Relaxed structures: In0.125Al0.75Ga0.125As/In0.5Al0.5P on GaAs(001)

Each layer is strained to the substrate's lattice, and an alloy is one quasirandom cell.

A superlattice of the two layers (Al29As24Ga3In16P24), relaxed in r2SCAN:
96
Lattice="7.9917 0 0 0 7.9917 0 0 0 34.3782" pbc="T T T"
Al 3.989 0 0.72
Al 0.005 3.992 0.709
In 0.012 7.985 0.71
Al 3.99 3.991 0.755
As 6.006 3.896 2.118
As 5.901 0.091 2.192
As 1.985 4.014 2.181
As 2.096 7.973 2.256
Al 2.009 2.012 3.621
Ga 5.987 2.01 3.659
Al 2.009 5.978 3.657
In 5.985 5.971 3.659
As 0.012 2.001 5.065
As 3.986 2.01 5.079
As 0.096 5.99 5.158
As 3.897 5.987 5.176
Ga 0.016 0.018 6.528
Al 3.984 0.02 6.524
Al 0.015 3.978 6.531
Al 3.984 3.978 6.525
As 5.993 0.002 7.942
As 2.011 3.983 7.946
As 5.984 3.994 7.924
As 2.004 0.01 7.965
Al 2.01 2.007 9.358
Al 5.98 2.008 9.355
Al 2.013 5.982 9.361
Al 5.982 5.983 9.36
As 0.01 2.092 10.718
As 0.003 5.901 10.745
As 3.984 1.988 10.788
As 3.996 6.006 10.817
Al 3.976 0.02 12.248
Al 0.023 3.979 12.241
Al 3.978 3.98 12.208
In 0.028 0.016 12.258
As 5.979 3.904 13.587
As 5.895 0.099 13.715
As 2.02 3.989 13.688
As 2.106 0.007 13.816
Al 2.032 2.033 15.187
Ga 5.954 2.041 15.161
Al 2.037 5.961 15.159
In 5.955 5.959 15.159
As 7.975 2.095 16.54
As 0.098 5.9 16.601
As 4.008 2.019 16.659
As 3.896 5.985 16.72
Al 3.999 0.008 18.09
In 7.982 0.011 18.099
Al 3.995 3.996 18.105
Al 7.986 3.992 18.076
P 1.99 3.967 19.367
P 5.995 4.086 19.413
P 2.111 0.026 19.479
P 5.876 7.903 19.525
In 5.958 2.033 20.927
In 2.033 5.958 20.927
Al 5.961 5.961 20.889
In 2.036 2.034 20.981
P 7.874 5.992 22.268
P 7.978 1.995 22.418
P 4.121 5.875 22.384
P 4.013 2.104 22.535
Al 4.033 4.034 23.873
In 7.948 4.039 23.875
In 4.036 7.944 23.871
In 7.947 7.944 23.872
P 2.105 4.114 25.236
P 1.995 7.883 25.35
P 5.878 4.001 25.358
P 5.992 7.991 25.471
In 2.034 2.035 26.707
Al 5.961 2.03 26.714
Al 2.03 5.963 26.699
Al 5.963 5.965 26.705
P 7.989 5.874 27.953
P 7.882 2.11 28.074
P 4.001 5.999 28.065
P 4.112 1.991 28.186
Al 4.031 4.033 29.419
Al 7.95 4.035 29.436
In 7.947 7.949 29.42
Al 4.035 7.952 29.454
P 2.009 4.014 30.649
P 5.973 4.121 30.798
P 2.091 7.976 30.771
P 5.895 7.873 30.919
In 2.037 2.039 32.212
In 5.954 2.036 32.264
In 2.036 5.953 32.271
Al 5.958 5.957 32.309
P 0.025 2.099 33.703
P 7.903 5.885 33.665
P 3.968 2.011 33.832
P 4.088 5.973 33.794
